Relaxed structures: Pca21 HfO2(100) on P63mc ZnO(10-10)

2 cells of HfO2(100) on 3 of ZnO(10-10), with [001] along [0001]; the film is strained by +3.3% and −3.3% in the plane and +0.5% along its normal. The learned potential PET-MAD placed the film on the substrate, for up to three pairs of terminations. DFT then relaxed up to 6 Å on each side of the interface, with the rest of the substrate held and the rest of the film rigid, and the same atoms of each slab alone.

The interface (28 Hf, 104 O and 48 Zn atoms), relaxed in r2SCAN+rVV10:
180
Lattice="0 5.2019 0 -9.6961 0 0 0 0 53.76" pbc="T T F"
O -8.083 3.217 6.849
O -4.851 3.217 6.849
O -1.619 3.217 6.849
Zn -8.087 5.027 7.173
Zn -4.855 5.027 7.173
Zn -1.623 5.027 7.173
Zn -6.467 2.608 7.652
Zn -3.235 2.608 7.652
Zn -0.003 2.608 7.652
O -6.471 0.644 7.778
O -3.239 0.644 7.778
O -0.007 0.644 7.778
O -6.465 3.235 9.608
O -3.233 3.235 9.608
O -0.001 3.235 9.608
Zn -6.465 5.194 9.681
Zn -3.233 5.194 9.681
Zn -0.001 5.194 9.681
Zn -8.081 2.624 10.525
Zn -4.849 2.624 10.525
Zn -1.617 2.624 10.525
O -8.081 0.644 10.557
O -4.849 0.644 10.557
O -1.617 0.644 10.557
Zn -8.08 0.002 12.411
Zn -4.848 0.002 12.411
Zn -1.616 0.002 12.411
O -8.08 3.228 12.411
O -4.848 3.228 12.411
O -1.616 3.228 12.411
O -6.464 0.627 13.344
O -3.232 0.627 13.344
O 0 0.627 13.344
Zn -6.464 2.603 13.344
Zn -3.232 2.603 13.344
Zn 0 2.603 13.344
Zn -6.464 0.002 15.21
Zn -3.232 0.002 15.21
Zn 0 0.002 15.21
O -6.464 3.228 15.21
O -3.232 3.228 15.21
O 0 3.228 15.21
O -8.08 0.627 16.143
O -4.848 0.627 16.143
O -1.616 0.627 16.143
Zn -8.08 2.603 16.143
Zn -4.848 2.603 16.143
Zn -1.616 2.603 16.143
Zn -8.08 0.002 18.009
Zn -4.848 0.002 18.009
Zn -1.616 0.002 18.009
O -8.08 3.228 18.009
O -4.848 3.228 18.009
O -1.616 3.228 18.009
O -6.464 0.627 18.942
O -3.232 0.627 18.942
O 0 0.627 18.942
Zn -6.464 2.603 18.942
Zn -3.232 2.603 18.942
Zn 0 2.603 18.942
Zn -6.464 0.002 20.808
Zn -3.232 0.002 20.808
Zn 0 0.002 20.808
O -6.464 3.228 20.808
O -3.232 3.228 20.808
O 0 3.228 20.808
O -8.08 0.627 21.741
O -4.848 0.627 21.741
O -1.616 0.627 21.741
Zn -8.08 2.603 21.741
Zn -4.848 2.603 21.741
Zn -1.616 2.603 21.741
Zn -8.161 0.029 23.598
O -4.791 3.215 23.578
O -8.133 3.261 23.586
O -1.61 3.251 23.604
Zn -4.783 5.181 23.592
Zn -1.607 0.032 23.663
O -6.465 0.633 24.387
Zn -6.47 2.593 24.359
Zn -3.197 2.549 24.529
O -3.237 0.569 24.644
O -9.693 0.704 24.64
Zn -0.022 2.689 24.608
O -6.403 3.222 26.185
Zn -6.503 5.175 26.181
O -3.237 3.114 26.386
O -9.69 3.426 26.445
Zn -9.583 0.217 26.578
Zn -3.276 5.09 26.562
Zn -4.884 2.418 27.12
Zn -7.998 2.819 27.227
O -5.031 0.352 27.409
O -1.658 0.68 27.399
O -7.839 0.877 27.394
Zn -1.58 2.769 27.475
O -7.552 3.917 28.849
O -2.578 3.939 28.908
O -5.335 2.294 29.019
Hf -6.399 0.449 29.139
O -0.406 2.094 29.063
Hf -1.557 0.433 29.51
Hf -3.982 3.188 30.145
Hf -8.754 3.031 30.181
O -5.052 4.91 30.48
O -7.576 1.358 30.596
O -0.144 4.77 30.596
O -2.787 1.51 30.659
O -7.62 4.036 31.631
O -2.75 4.193 31.588
O -4.935 2.285 31.837
O -0.11 2.16 31.855
Hf -8.647 0.471 32.3
Hf -3.863 0.557 32.291
Hf -6.352 3.185 32.904
Hf -1.503 3.198 32.866
O -0.519 4.939 33.343
O -5.4 4.98 33.319
O -7.688 1.747 33.7
O -2.842 1.758 33.685
O -7.667 4.391 34.165
O -2.817 4.38 34.161
O -5.421 2.394 34.592
O -0.573 2.394 34.592
Hf -6.387 0.512 35.103
Hf -1.539 0.512 35.103
Hf -8.614 3.113 35.475
Hf -3.766 3.113 35.475
O -9.584 4.988 35.988
O -4.736 4.988 35.988
O -7.293 1.797 36.513
O -2.445 1.797 36.513
O -7.293 4.398 36.691
O -2.445 4.398 36.691
O -9.582 2.387 37.216
O -4.734 2.387 37.216
Hf -8.613 0.512 37.728
Hf -3.765 0.512 37.728
Hf -6.385 3.114 38.101
Hf -1.537 3.114 38.101
O -5.419 4.994 38.612
O -0.571 4.994 38.612
O -7.709 1.801 39.139
O -2.861 1.801 39.139
O -7.709 4.402 39.316
O -2.861 4.402 39.316
O -5.421 2.394 39.843
O -0.573 2.394 39.843
Hf -6.387 0.512 40.355
Hf -1.539 0.512 40.355
Hf -8.614 3.113 40.726
Hf -3.766 3.113 40.726
O -9.584 4.988 41.239
O -4.736 4.988 41.239
O -7.304 1.799 41.712
O -2.456 1.799 41.712
O -7.315 4.386 42.054
O -2.467 4.386 42.054
O -9.604 2.33 42.461
O -4.756 2.33 42.461
Hf -8.642 0.547 43.005
Hf -3.793 0.547 43.005
Hf -6.351 3.105 43.392
Hf -1.503 3.105 43.392
O -5.275 4.813 43.965
O -0.427 4.813 43.965
O -7.568 1.715 44.293
O -2.72 1.715 44.293
O -7.547 4.304 44.882
O -2.699 4.304 44.882
O -5.252 2.13 45.1
O -0.404 2.13 45.1
Hf -6.301 0.524 45.767
Hf -1.453 0.524 45.767
Hf -8.647 3.061 46.013
Hf -3.798 3.061 46.013
O -5.041 4.489 46.728
O -0.193 4.489 46.728
O -7.508 1.699 46.906
O -2.66 1.699 46.906

The strained slab of Pca21 HfO2(100) alone (28 Hf and 56 O atoms), relaxed in r2SCAN+rVV10:
84
Lattice="0 5.2019 0 -9.6961 0 0 0 0 32" pbc="T T F"
O -7.493 4.304 7.019
O -2.645 4.304 7.019
O -5.113 1.896 7.22
O -0.264 1.896 7.22
Hf -6.36 0.452 7.923
Hf -1.512 0.452 7.923
Hf -8.697 3.13 8.157
Hf -3.849 3.13 8.157
O -4.888 4.745 8.825
O -0.04 4.745 8.825
O -7.436 1.722 9.052
O -2.588 1.722 9.051
O -7.407 4.35 9.62
O -2.559 4.35 9.62
O -4.861 2.242 9.972
O -0.013 2.242 9.972
Hf -8.652 0.509 10.527
Hf -3.804 0.509 10.527
Hf -6.365 3.151 10.913
Hf -1.517 3.151 10.913
O -5.407 4.952 11.453
O -0.559 4.952 11.453
O -7.691 1.797 11.869
O -2.843 1.797 11.869
O -7.708 4.414 12.198
O -2.86 4.414 12.198
O -5.422 2.402 12.677
O -0.574 2.402 12.677
Hf -6.388 0.521 13.188
Hf -1.54 0.521 13.188
Hf -8.616 3.122 13.559
Hf -3.768 3.122 13.559
O -9.586 4.997 14.073
O -4.738 4.997 14.073
O -7.294 1.806 14.598
O -2.446 1.806 14.598
O -7.295 4.406 14.776
O -2.447 4.406 14.776
O -9.584 2.396 15.301
O -4.736 2.396 15.301
Hf -8.614 0.521 15.813
Hf -3.766 0.521 15.813
Hf -6.386 3.123 16.186
Hf -1.538 3.123 16.186
O -5.421 5.003 16.697
O -0.573 5.003 16.697
O -7.711 1.809 17.224
O -2.862 1.809 17.224
O -7.71 4.411 17.401
O -2.862 4.411 17.401
O -5.422 2.402 17.928
O -0.574 2.402 17.928
Hf -6.388 0.521 18.44
Hf -1.54 0.521 18.44
Hf -8.616 3.122 18.811
Hf -3.768 3.122 18.811
O -9.586 4.997 19.324
O -4.738 4.997 19.324
O -7.305 1.808 19.797
O -2.457 1.808 19.797
O -7.316 4.395 20.139
O -2.468 4.395 20.139
O -9.606 2.338 20.546
O -4.758 2.338 20.546
Hf -8.643 0.556 21.09
Hf -3.795 0.556 21.09
Hf -6.353 3.113 21.477
Hf -1.505 3.113 21.477
O -5.276 4.821 22.049
O -0.428 4.821 22.049
O -7.57 1.724 22.378
O -2.722 1.724 22.378
O -7.549 4.312 22.967
O -2.7 4.312 22.967
O -5.253 2.139 23.185
O -0.405 2.139 23.185
Hf -6.302 0.533 23.852
Hf -1.454 0.533 23.852
Hf -8.648 3.069 24.098
Hf -3.8 3.069 24.098
O -5.042 4.497 24.813
O -0.194 4.497 24.813
O -7.51 1.708 24.991
O -2.662 1.708 24.991
